Relaxed structures from a DFT study of the intrinsic stacking fault on (111) in a random zinc-blende In0.75Al0.25P alloy

They can include metastable forms and reference structures, such as a clean host or a free molecule. Learned potentials proposed many of the starting structures, and made any amorphous part.

The alloy (18 Al, 54 In and 72 P atoms), relaxed in r2SCAN:
144
Lattice="12.2879 -7.0944 0 0 14.1888 0 0 -2.3648 20.0875" pbc="T T T"
In 6.206 8.308 0.346
Al 10.261 -5.957 0.412
In 4.065 -2.373 0.36
In 8.257 -2.388 0.398
In 1.982 1.187 0.43
In 6.173 1.205 0.434
In 4.055 4.738 0.421
Al 12.256 4.736 0.413
In 1.983 8.309 0.371
Al 12.224 -2.393 0.464
In 10.233 1.168 0.483
In 8.266 4.765 0.465
P 10.226 -6.085 2.806
P 12.185 4.752 2.815
P 4.138 -2.332 2.903
P 12.117 -2.296 2.859
P 2.013 8.326 2.906
P 6.174 8.26 2.896
P 8.323 -2.312 2.951
P 10.106 1.127 3.044
P 2.058 1.218 2.964
P 6.279 1.283 2.978
P 8.322 4.621 3.03
P 4.072 4.756 2.954
In 8.248 -4.74 3.721
In 12.207 -4.723 3.721
In 2.006 -1.199 3.721
In 1.954 5.929 3.743
Al 10.252 5.866 3.679
In 6.223 -1.136 3.771
Al 10.22 -1.139 3.779
In 4.146 2.38 3.823
Al 8.215 2.351 3.844
In 12.216 2.374 3.777
In 6.206 5.861 3.777
In 4.113 9.47 3.765
P 10.262 5.863 6.068
P 10.235 -1.034 6.195
P 8.204 -4.74 6.255
P 12.25 -4.712 6.275
P 2.079 -1.19 6.26
P 6.298 -1.114 6.31
P 8.096 2.286 6.264
P 6.137 5.737 6.32
P 1.897 5.983 6.292
P 0.012 9.352 6.325
P 4.134 9.464 6.308
P 4.191 2.421 6.369
In 8.21 7.039 7.042
In 12.264 -7.124 7.092
In 10.207 -3.441 7.113
In 4.16 -0.01 7.147
Al 8.241 0.011 7.073
Al 12.23 0.003 7.063
Al 6.179 3.484 7.102
In 10.215 3.507 7.073
In 2.041 3.578 7.113
In 4.081 7.048 7.094
In 6.188 -3.501 7.168
In 2.051 10.633 7.183
P 12.286 0.001 9.448
P 8.235 -0.139 9.482
P 6.182 3.491 9.486
P 12.24 -7.219 9.648
P 10.379 3.6 9.629
P 4.108 7.113 9.624
P 8.183 7.116 9.579
P 10.076 -3.472 9.66
P 6.144 -3.39 9.724
P 4.115 -0.152 9.691
P 2.013 3.519 9.65
P 2.084 10.792 9.74
In 2.038 1.102 10.444
In 6.208 1.109 10.419
In 10.236 1.162 10.411
In 8.224 4.727 10.406
In 2.021 8.318 10.406
In 10.22 -5.886 10.485
Al 4.125 -2.376 10.518
Al 8.155 -2.328 10.498
In 12.217 -2.343 10.459
In 4.131 4.706 10.451
In 6.153 8.355 10.471
Al 0.033 11.823 10.46
P 12.28 4.714 12.85
P 4.226 -2.457 12.918
P 8.189 4.798 12.94
P 1.993 8.233 12.943
P 10.221 -5.767 13.036
P 8.184 -2.354 12.952
P 12.141 -2.424 13.012
P 2.085 1.149 12.977
P 6.299 1.116 12.986
P 10.119 1.101 12.977
P 4.123 4.742 13.007
P 6.148 8.42 13.019
In 12.268 -7.097 13.796
Al 6.198 -3.523 13.764
Al 10.169 -3.512 13.777
Al 8.206 -0.068 13.767
In 4.173 -0.049 13.787
In 2.011 3.548 13.796
In 6.202 3.528 13.849
In 10.209 3.53 13.789
In 2.066 10.626 13.783
In 12.229 -0.028 13.86
In 4.097 7.158 13.871
In 8.176 7.157 13.888
P 6.154 -3.685 16.175
P 10.242 -3.58 16.174
P 8.228 -0.016 16.162
P 12.268 -7.142 16.336
P 4.109 -0.01 16.337
P 2.076 3.574 16.333
P 10.107 3.626 16.345
P 2.015 10.533 16.35
P 6.267 3.643 16.398
P 8.053 7.04 16.449
P 0.116 7.16 16.403
P 4.073 7.267 16.443
In 4.123 -2.431 17.122
In 8.176 -2.397 17.057
In 6.201 1.202 17.133
Al 6.124 8.293 17.126
In 10.198 -5.943 17.19
In 12.262 -2.371 17.174
In 2.023 1.189 17.194
In 10.249 1.207 17.158
In 12.25 4.673 17.224
In 4.132 4.812 17.155
Al 8.199 4.769 17.198
Al 2.045 8.314 17.192
P 6.16 8.327 19.514
P 8.205 -2.37 19.601
P 8.33 4.789 19.593
P 1.901 8.363 19.588
P 12.238 -2.525 19.725
P 4.084 -2.326 19.662
P 1.899 1.247 19.746
P 6.179 1.228 19.674
P 10.347 1.202 19.711
P 4.092 4.768 19.678
P 10.359 -6.027 19.76
P 12.177 4.644 19.776

The alloy (18 Al, 54 In and 72 P atoms), relaxed in r2SCAN:
144
Lattice="12.2879 -7.0944 0 0 14.1888 0 2.048 1.1824 20.086" pbc="T T T"
In 8.253 -2.388 0.402
In 1.981 1.184 0.431
In 6.173 1.205 0.436
In 4.06 4.746 0.418
Al 12.26 4.736 0.407
Al 10.262 8.23 0.413
In 1.986 8.304 0.375
In 6.205 8.302 0.356
In 4.064 11.81 0.362
Al 12.222 -2.39 0.464
In 10.233 1.163 0.48
In 8.271 4.769 0.459
P 12.184 4.751 2.809
P 10.222 8.099 2.806
P 12.114 -2.297 2.859
P 2.011 8.321 2.908
P 6.171 8.256 2.905
P 4.139 11.851 2.905
P 8.32 -2.319 2.956
P 10.101 1.123 3.039
P 2.058 1.214 2.965
P 6.277 1.279 2.979
P 8.319 4.624 3.026
P 4.07 4.759 2.952
In 12.206 -4.727 3.715
In 1.951 5.927 3.749
Al 10.251 5.863 3.679
In 8.248 9.443 3.733
In 2.007 12.984 3.719
In 6.223 -1.138 3.777
Al 10.217 -1.141 3.777
In 4.146 2.384 3.82
Al 8.214 2.353 3.835
In 12.211 2.374 3.766
In 6.202 5.858 3.786
In 4.109 9.466 3.772
P 10.262 5.862 6.07
P 10.234 -1.03 6.191
P 12.249 -4.719 6.268
P 6.303 -1.11 6.317
P 8.096 2.296 6.252
P 12.293 2.261 6.312
P 6.126 5.743 6.331
P 1.893 5.985 6.299
P 8.208 9.444 6.27
P 4.128 9.467 6.314
P 2.088 12.994 6.256
P 4.194 2.435 6.367
In 10.217 -3.436 7.111
In 4.162 0.003 7.134
Al 8.247 0.029 7.066
Al 12.224 0.012 7.059
Al 6.187 3.489 7.109
In 10.212 3.506 7.073
In 2.033 3.575 7.108
In 8.206 7.027 7.054
In 4.069 7.057 7.114
In 12.273 7.055 7.085
In 2.037 10.629 7.185
In 6.186 10.686 7.17
P 12.275 0.016 9.442
P 8.248 -0.105 9.474
P 6.201 3.488 9.495
P 1.998 3.508 9.643
P 10.375 3.587 9.628
P 12.249 6.95 9.64
P 4.089 7.12 9.648
P 8.177 7.087 9.594
P 10.089 -3.459 9.658
P 4.108 -0.136 9.675
P 2.055 10.78 9.741
P 6.134 10.799 9.727
Al 8.155 -2.298 10.441
In 6.205 1.102 10.427
In 4.125 4.688 10.409
In 10.229 8.299 10.426
In 12.229 -2.316 10.464
In 2.03 1.097 10.46
In 10.247 1.168 10.468
In 8.243 4.704 10.467
Al 12.296 4.717 10.483
In 1.993 8.315 10.45
In 6.156 8.352 10.478
Al 4.093 11.824 10.469
P 4.058 11.789 12.842
P 8.194 -2.197 12.851
P 12.162 4.652 12.887
P 12.268 -2.208 13.02
P 6.296 1.098 12.998
P 2.045 1.16 13
P 4.152 4.69 12.951
P 8.329 4.659 13.022
P 1.889 8.199 13.005
P 6.163 8.305 13.026
P 10.25 8.356 12.956
P 10.238 1.171 13.066
In 10.199 -3.455 13.845
In 4.14 -0.043 13.804
Al 8.25 -0.007 13.785
Al 12.228 0.022 13.819
In 6.214 3.504 13.836
Al 10.264 3.489 13.763
In 2.032 3.573 13.803
In 4.057 7.088 13.788
In 8.25 7.088 13.844
In 12.243 7.052 13.817
In 1.998 10.623 13.791
In 6.163 10.739 13.822
P 8.206 -0.16 16.188
P 12.303 -0.039 16.203
P 10.286 3.537 16.16
P 2.031 3.513 16.343
P 4.127 7.117 16.326
P 10.095 -3.595 16.418
P 4.07 -0.121 16.364
P 6.155 3.537 16.375
P 8.313 7.192 16.395
P 12.145 7.16 16.365
P 2.171 10.713 16.352
P 6.128 10.825 16.405
In 10.227 1.149 17.05
Al 8.173 -2.36 17.136
In 6.177 1.105 17.129
In 8.258 4.754 17.137
In 6.181 8.37 17.133
In 12.239 -2.403 17.199
In 2.01 1.127 17.208
In 4.068 4.744 17.216
In 12.311 4.743 17.163
In 2.036 8.284 17.165
Al 10.24 8.323 17.19
Al 4.097 11.851 17.184
P 8.207 -2.323 19.52
P 10.25 1.176 19.596
P 10.377 8.344 19.587
P 3.951 11.9 19.582
P 14.29 1.026 19.718
P 6.134 1.216 19.668
P 12.401 4.745 19.712
P 8.231 4.778 19.677
P 6.142 8.321 19.662
P 12.404 -2.482 19.765
P 3.948 4.797 19.761
P 14.226 8.192 19.765

The alloy (18 Al, 54 In and 72 P atoms), relaxed in r2SCAN:
144
Lattice="12.2879 -7.0944 0 0 14.1888 0 -2.048 1.1824 20.0867" pbc="T T T"
In 8.253 -2.392 0.406
In 1.982 1.185 0.429
In 6.177 1.203 0.425
In 4.052 4.746 0.417
Al 10.26 8.23 0.414
In 1.981 8.301 0.379
In 6.203 8.302 0.357
Al -0.029 11.831 0.408
In 4.067 11.81 0.354
Al 12.219 -2.391 0.468
In 10.233 1.163 0.487
In 8.271 4.771 0.456
P 10.225 8.102 2.808
P -0.1 11.845 2.81
P 4.141 -2.341 2.898
P -0.174 4.798 2.864
P 2.011 8.318 2.913
P 6.175 8.255 2.905
P 8.324 -2.32 2.959
P 10.107 1.122 3.047
P 2.06 1.215 2.962
P 6.284 1.278 2.968
P 8.325 4.624 3.023
P 4.07 4.76 2.95
In 8.249 -4.746 3.737
In -0.079 2.37 3.72
Al 10.256 5.865 3.679
In 2.011 12.985 3.714
In 6.223 -1.138 3.765
Al 10.218 -1.141 3.79
In 4.151 2.381 3.804
Al 8.216 2.354 3.833
In 1.951 5.923 3.752
In 6.206 5.856 3.781
In -0.074 9.47 3.777
In 4.112 9.463 3.768
P 10.269 5.87 6.068
P 10.23 -1.029 6.21
P 2.086 -1.192 6.251
P 6.295 -1.111 6.302
P 8.096 2.295 6.25
P -0.039 2.386 6.274
P 4.196 2.43 6.348
P 6.13 5.738 6.325
P 1.887 5.977 6.301
P 0.003 9.361 6.325
P 8.198 9.445 6.274
P 4.128 9.456 6.31
In 8.21 7.025 7.049
In 10.206 -3.441 7.122
In 4.162 0.005 7.125
Al 8.229 0.028 7.066
Al 6.182 3.482 7.099
In 10.206 3.517 7.077
In 2.048 3.566 7.115
In 4.068 7.041 7.106
Al -0.059 7.109 7.072
In -0.008 14.163 7.087
In 6.175 -3.496 7.168
In 2.049 10.632 7.179
P 8.211 -0.105 9.474
P 6.189 3.477 9.482
P 0.007 7.118 9.458
P 10.365 3.609 9.634
P 4.091 7.099 9.638
P 8.184 7.082 9.587
P -0.02 14.068 9.642
P 10.081 -3.472 9.673
P 6.122 -3.378 9.726
P 4.116 -0.127 9.663
P 2.034 3.495 9.652
P 2.079 10.795 9.734
Al 8.143 -2.297 10.448
In 10.226 1.169 10.403
In -0.04 4.757 10.418
In 6.152 8.353 10.423
Al 0.029 11.826 10.444
Al 4.1 -2.333 10.5
In 2.056 1.092 10.5
In 6.182 1.116 10.476
In 4.148 4.684 10.458
In 8.206 4.7 10.466
In 2.029 8.337 10.452
In 10.23 8.28 10.455
P -0.042 11.795 12.825
P 4.096 -2.221 12.894
P 8.169 -2.199 12.862
P 10.095 1.107 12.966
P 8.066 4.645 13.02
P 0.041 4.716 12.955
P 4.253 4.651 13.018
P 2.047 8.296 13.006
P 6.156 8.349 12.955
P 10.239 8.267 12.996
P 2.183 1.091 13.054
P 6.151 1.172 13.073
In 6.136 -3.454 13.822
In 10.198 -3.498 13.77
Al 4.158 -0.014 13.791
Al 8.145 0.007 13.771
In 2.113 3.52 13.821
Al 6.16 3.474 13.814
In 10.213 3.514 13.807
In -0.049 7.099 13.81
In 4.145 7.086 13.829
In 8.152 7.071 13.837
In 2.049 10.725 13.823
In 0.026 14.14 13.828
P 4.112 -0.161 16.193
P 8.214 -0.052 16.167
P 6.177 3.528 16.199
P 10.211 -3.576 16.318
P 0.03 7.121 16.34
P 2.051 3.544 16.366
P 10.369 3.608 16.365
P 4.215 7.195 16.384
P 8.049 7.165 16.38
P 6.012 10.598 16.401
P 2.029 10.823 16.406
P -0.036 14.063 16.382
In 2.079 1.109 17.12
In 6.142 1.131 17.051
In 4.148 4.761 17.145
In 2.087 8.372 17.139
Al 4.082 11.825 17.125
In 8.145 -2.4 17.201
In 10.219 1.179 17.169
In -0.039 4.741 17.207
In 8.216 4.74 17.162
In 10.198 8.233 17.211
Al 6.142 8.329 17.186
Al 0 11.844 17.198
P 4.113 -2.327 19.513
P 6.162 1.169 19.597
P 6.277 8.346 19.585
P -0.146 11.898 19.591
P 10.188 1.022 19.721
P 2.037 1.218 19.662
P 8.305 4.743 19.713
P 4.13 4.781 19.682
P 2.043 8.321 19.666
P 8.307 -2.482 19.766
P -0.155 4.795 19.755
P 10.129 8.195 19.768

The alloy (18 Al, 54 In and 72 P atoms), relaxed in r2SCAN:
144
Lattice="12.2879 -7.0944 0 0 14.1888 0 2.048 1.1824 20.0853" pbc="T T T"
In 4.083 11.818 0.349
In 8.246 -2.4 0.416
In 1.984 1.181 0.421
In 6.169 1.197 0.446
In 4.051 4.743 0.426
Al 12.282 4.741 0.41
Al 10.254 8.224 0.407
In 2.002 8.327 0.372
In 6.206 8.3 0.355
Al 12.214 -2.387 0.463
In 10.241 1.164 0.49
In 8.266 4.756 0.456
P 12.198 4.752 2.813
P 10.225 8.097 2.802
P 12.113 -2.295 2.858
P 2.018 8.332 2.908
P 6.176 8.256 2.904
P 4.148 11.855 2.893
P 8.322 -2.324 2.969
P 2.062 1.216 2.957
P 6.277 1.281 2.987
P 8.323 4.62 3.022
P 4.069 4.762 2.957
P 10.109 1.126 3.051
In 12.207 -4.726 3.708
In 1.949 5.934 3.742
Al 10.257 5.86 3.674
In 8.252 9.436 3.739
In 2.018 12.988 3.715
In 6.224 -1.139 3.78
Al 10.219 -1.141 3.785
In 4.144 2.385 3.822
Al 8.217 2.353 3.842
In 12.22 2.378 3.78
In 6.208 5.856 3.781
In 4.118 9.473 3.769
P 10.262 5.858 6.065
P 10.234 -1.03 6.202
P 12.242 -4.712 6.26
P 6.296 -1.115 6.319
P 8.098 2.292 6.261
P 12.302 2.267 6.329
P 6.13 5.731 6.324
P 1.89 5.99 6.292
P 8.204 9.434 6.276
P 4.135 9.468 6.311
P 2.092 13 6.251
P 4.186 2.434 6.368
In 10.206 -3.439 7.114
In 4.162 0.006 7.142
Al 8.238 0.023 7.069
Al 12.228 0.015 7.071
Al 6.181 3.479 7.11
In 10.216 3.508 7.084
In 2.026 3.581 7.103
In 8.206 7.015 7.058
In 4.077 7.051 7.093
In 12.273 7.062 7.067
In 2.056 10.641 7.19
In 6.19 10.684 7.178
P 8.23 -0.116 9.476
P 12.287 0.022 9.458
P 6.19 3.475 9.497
P 1.987 3.526 9.639
P 10.386 3.594 9.643
P 12.256 6.967 9.618
P 4.107 7.113 9.622
P 8.177 7.068 9.598
P 10.075 -3.467 9.662
P 4.11 -0.121 9.684
P 2.097 10.806 9.749
P 6.146 10.795 9.737
In 2.027 1.118 10.447
In 10.23 1.161 10.433
In 4.121 4.691 10.403
In 2.032 8.335 10.411
In 10.227 8.287 10.417
Al 8.153 -2.301 10.468
In 12.207 -2.322 10.46
In 6.201 1.099 10.459
In 8.23 4.683 10.466
Al 12.327 4.738 10.451
In 6.16 8.344 10.47
Al 4.136 11.851 10.5
P 12.302 4.731 12.832
P 8.181 -2.215 12.892
P 4.079 4.7 12.94
P 2.045 8.3 12.948
P 10.205 8.272 12.941
P 4.264 11.921 12.88
P 12.104 -2.266 13.01
P 6.266 1.091 13.041
P 10.12 1.1 13.008
P 2.029 1.204 12.978
P 8.196 4.542 13.014
P 6.174 8.281 13.01
In 12.237 -4.695 13.821
Al 6.205 -1.189 13.798
Al 10.139 -1.162 13.798
In 4.147 2.32 13.812
Al 8.194 2.285 13.79
In 12.225 2.355 13.757
In 1.996 5.908 13.782
In 6.155 5.865 13.813
In 10.239 5.886 13.806
In 4.108 9.536 13.808
In 8.215 9.566 13.821
In 2.104 12.982 13.761
P 6.158 -1.352 16.238
P 10.102 -1.266 16.21
P 8.176 2.382 16.169
P 12.256 2.389 16.301
P 1.985 5.909 16.318
P 6.121 5.949 16.349
P 2.188 12.927 16.311
P 12.201 -4.811 16.366
P 4.078 2.347 16.358
P 10.276 6.067 16.366
P 8.336 9.538 16.392
P 4.088 9.602 16.371
Al 8.182 -2.376 17.093
In 6.169 1.101 17.09
In 10.194 1.138 17.083
In 8.22 4.756 17.135
In 6.186 8.365 17.131
Al 4.129 11.847 17.139
In 12.212 -2.403 17.192
In 2.021 1.12 17.203
In 4.051 4.745 17.214
In 12.33 4.767 17.189
In 2.035 8.298 17.187
Al 10.255 8.315 17.178
P 8.213 -2.333 19.495
P 6.136 1.221 19.642
P 10.252 1.167 19.629
P 10.37 8.329 19.584
P 3.973 11.92 19.554
P 8.215 4.767 19.681
P 12.42 4.751 19.736
P 2.017 8.13 19.74
P 6.145 8.316 19.666
P 12.393 -2.486 19.763
P 3.939 4.796 19.764
P 14.224 8.191 19.765

The alloy (18 Al, 54 In and 72 P atoms), relaxed in r2SCAN:
144
Lattice="12.2879 -7.0944 0 0 14.1888 0 -2.048 1.1824 20.0841" pbc="T T T"
In 8.267 -2.4 0.422
In 1.967 1.198 0.425
In 6.179 1.199 0.44
In 4.034 4.75 0.428
Al 10.259 8.23 0.404
In 1.989 8.307 0.37
In 6.213 8.296 0.36
Al -0.019 11.83 0.412
In 4.087 11.81 0.354
Al 12.213 -2.384 0.454
In 10.251 1.159 0.492
In 8.278 4.758 0.453
P 10.223 8.104 2.8
P -0.097 11.848 2.812
P 4.146 -2.338 2.898
P -0.178 4.801 2.85
P 2.011 8.322 2.906
P 6.176 8.252 2.907
P 8.326 -2.324 2.973
P 2.053 1.225 2.96
P 6.281 1.28 2.984
P 8.326 4.621 3.021
P 4.061 4.76 2.96
P 10.113 1.124 3.051
In 8.249 -4.753 3.743
In -0.086 2.375 3.716
In 1.942 5.928 3.749
Al 10.256 5.866 3.673
In 2.015 12.992 3.709
In 6.224 -1.139 3.778
Al 10.222 -1.14 3.79
In 4.144 2.381 3.819
Al 8.219 2.353 3.84
In 6.206 5.851 3.777
In -0.068 9.474 3.781
In 4.113 9.466 3.764
P 10.267 5.862 6.061
P 2.092 -1.189 6.247
P 10.239 -1.031 6.207
P 6.299 -1.111 6.317
P 8.1 2.293 6.258
P -0.044 2.387 6.268
P 6.131 5.733 6.321
P 1.885 5.981 6.296
P 0.015 9.361 6.329
P 8.204 9.436 6.279
P 4.136 9.464 6.304
P 4.188 2.43 6.366
In 10.206 -3.44 7.123
In 4.161 0.003 7.144
Al 8.243 0.024 7.068
Al 6.181 3.481 7.105
In 10.216 3.511 7.079
In 2.032 3.575 7.118
In 4.069 7.048 7.085
In 8.211 7.015 7.053
Al -0.058 7.112 7.076
In -0.012 14.16 7.07
In 6.186 -3.5 7.175
In 2.06 10.638 7.182
P 8.235 -0.115 9.474
P 6.182 3.48 9.491
P 0.001 7.121 9.464
P 10.378 3.602 9.637
P 4.083 7.111 9.613
P 8.182 7.067 9.592
P -0.036 14.063 9.621
P 10.073 -3.471 9.672
P 6.137 -3.388 9.734
P 4.106 -0.124 9.688
P 1.994 3.515 9.657
P 2.096 10.802 9.739
In 10.225 -5.905 10.439
In 6.203 1.103 10.441
In 10.232 1.172 10.43
In 4.123 4.7 10.417
In 2.025 8.342 10.44
In 6.147 8.337 10.418
Al 0.043 11.829 10.434
Al 4.124 -2.341 10.508
Al 8.149 -2.301 10.467
In 2.024 1.104 10.47
In 8.219 4.684 10.466
In -0.076 4.774 10.454
P 0.027 11.816 12.806
P 4.241 -2.276 12.895
P 8.174 -2.214 12.892
P 6.161 8.263 12.943
P 6.275 1.099 13.015
P 10.129 1.121 13.005
P 2.029 1.182 13.006
P 8.184 4.542 13.015
P 4.096 4.72 12.958
P -0.175 4.838 12.999
P 2.043 8.318 12.987
P 10.206 8.265 12.972
In 8.172 -4.641 13.778
Al 6.185 -1.176 13.766
Al 10.143 -1.144 13.762
In 4.157 2.324 13.78
Al 8.196 2.286 13.794
In -0.046 2.414 13.824
In 2 5.915 13.798
In 6.173 5.893 13.848
In 10.253 5.85 13.778
In -0.069 9.473 13.804
In 4.145 9.519 13.824
In 2.081 12.958 13.822
P 6.027 -1.275 16.184
P 10.163 -1.187 16.152
P 8.174 2.374 16.178
P 4.091 2.381 16.316
P 10.395 5.843 16.326
P 2.026 5.949 16.338
P 8.106 9.39 16.332
P -0.024 2.359 16.367
P 6.186 6.068 16.397
P 4.239 9.526 16.395
P -0.015 9.599 16.366
P 2.063 12.828 16.4
In 2.054 1.113 17.148
In 6.146 1.124 17.081
In 10.214 1.176 17.129
In 2.082 8.362 17.13
Al 4.117 11.799 17.116
In 8.14 -2.395 17.161
In 8.249 4.738 17.155
In -0.074 4.772 17.17
In 4.122 4.778 17.174
In 10.203 8.227 17.202
Al 6.17 8.323 17.176
Al 0.018 11.83 17.186
P 4.138 -2.334 19.514
P 6.173 1.163 19.627
P 6.283 8.334 19.582
P -0.132 11.908 19.587
P 8.311 -2.483 19.737
P 10.201 1.024 19.693
P 2.028 1.227 19.689
P 8.322 4.736 19.711
P -0.169 4.808 19.73
P 4.114 4.783 19.711
P 2.05 8.321 19.665
P 10.124 8.189 19.763

The alloy (18 Al, 54 In and 72 P atoms), relaxed in r2SCAN:
144
Lattice="12.2879 -7.0944 0 0 14.1888 0 0 -2.3648 20.0871" pbc="T T T"
In 4.076 -2.367 0.351
In 8.257 -2.393 0.41
In 1.981 1.191 0.432
In 4.055 4.729 0.413
In 8.272 4.743 0.442
Al 12.263 4.733 0.401
Al 10.254 8.213 0.412
In 1.989 8.313 0.377
In 6.218 8.275 0.365
Al 12.217 -2.389 0.454
In 6.174 1.215 0.451
In 10.24 1.179 0.498
P 10.22 -6.094 2.806
P 12.187 4.747 2.805
P 4.142 -2.332 2.896
P 12.114 -2.295 2.851
P 4.071 4.75 2.947
P 6.18 8.248 2.912
P 2.017 8.325 2.911
P 8.324 -2.319 2.965
P 2.054 1.216 2.965
P 6.276 1.284 2.991
P 8.324 4.613 3.011
P 10.11 1.128 3.055
In 8.251 -4.747 3.741
In 12.201 -4.723 3.713
In 2.009 -1.203 3.714
In 1.952 5.925 3.737
Al 10.252 5.857 3.672
In 6.223 -1.138 3.778
Al 10.221 -1.14 3.784
In 4.139 2.379 3.828
Al 8.216 2.353 3.845
In 12.222 2.378 3.782
In 6.208 5.846 3.774
In 4.118 9.471 3.763
P 10.263 5.861 6.06
P 10.235 -1.03 6.201
P 8.205 -4.746 6.278
P 12.246 -4.707 6.267
P 2.09 -1.185 6.251
P 6.299 -1.111 6.319
P 8.096 2.296 6.263
P 6.134 5.733 6.315
P 1.888 5.988 6.286
P 0.016 9.365 6.329
P 4.137 9.47 6.306
P 4.184 2.429 6.371
In 8.209 7.021 7.048
In 12.27 -7.124 7.071
In 10.21 -3.438 7.124
Al 8.241 0.024 7.07
Al 12.226 0.017 7.066
Al 6.175 3.484 7.104
In 10.216 3.51 7.078
In 2.031 3.585 7.113
In 4.076 7.048 7.076
In 6.188 -3.499 7.183
In 4.163 0 7.152
In 2.059 10.644 7.186
P 8.234 -0.118 9.477
P 12.279 0.026 9.452
P 6.172 3.485 9.488
P 12.253 -7.224 9.623
P 10.38 3.599 9.634
P 4.098 7.106 9.602
P 8.181 7.069 9.587
P 10.085 -3.472 9.674
P 6.143 -3.394 9.745
P 4.118 -0.133 9.699
P 2 3.527 9.65
P 2.095 10.804 9.744
In 10.225 -5.908 10.439
In 2.032 1.113 10.44
In 6.21 1.115 10.445
In 10.226 1.174 10.437
In 4.121 4.706 10.442
In 8.216 4.682 10.442
In 2.03 8.332 10.393
In 6.15 8.333 10.438
Al 0.037 11.826 10.447
Al 4.129 -2.352 10.525
Al 8.16 -2.306 10.47
In 12.221 -2.314 10.459
P 0.008 11.813 12.826
P 4.245 -2.292 12.917
P 8.191 -2.216 12.891
P 2.049 8.3 12.925
P 10.198 -5.928 12.971
P 12.129 -2.242 13.007
P 6.285 1.128 13.021
P 10.122 1.131 13.017
P 2.035 1.208 12.967
P 8.176 4.54 12.982
P 4.091 4.733 12.991
P 6.159 8.255 12.969
Al 6.203 -1.153 13.731
In 12.242 -4.678 13.789
In 8.172 -4.644 13.797
In 2.074 -1.198 13.769
Al 10.157 -1.135 13.769
In 4.152 2.328 13.794
Al 8.204 2.319 13.827
In 12.25 2.348 13.772
In 10.217 5.846 13.787
In 2.002 5.942 13.843
In 4.114 9.482 13.835
In 6.192 5.878 13.872
P 6.128 -1.171 16.124
P 10.204 -1.17 16.162
P 8.226 2.513 16.232
P 12.224 -4.725 16.322
P 2.02 -1.21 16.324
P 4.08 2.396 16.334
P 10.16 5.819 16.342
P 0.138 9.397 16.319
P 8.068 -4.795 16.357
P 2.043 6.046 16.4
P 6.292 5.972 16.431
P 4.107 9.303 16.411
In 4.12 -2.409 17.118
In 8.158 -2.363 17.094
In 6.19 1.206 17.091
In 10.265 1.202 17.116
In 10.185 -5.97 17.21
In 12.25 -2.334 17.171
In 2.006 1.19 17.188
Al 8.219 4.738 17.155
In 12.259 4.671 17.219
In 4.136 4.798 17.156
Al 2.059 8.294 17.178
Al 6.142 8.25 17.158
P 6.168 8.293 19.547
P 8.207 -2.362 19.636
P 6.176 1.224 19.645
P 8.332 4.764 19.568
P 1.91 8.364 19.583
P 12.238 -2.51 19.728
P 4.09 -2.309 19.665
P 1.891 1.248 19.744
P 10.363 1.196 19.681
P 4.094 4.763 19.686
P 10.353 -6.047 19.776
P 12.18 4.644 19.775
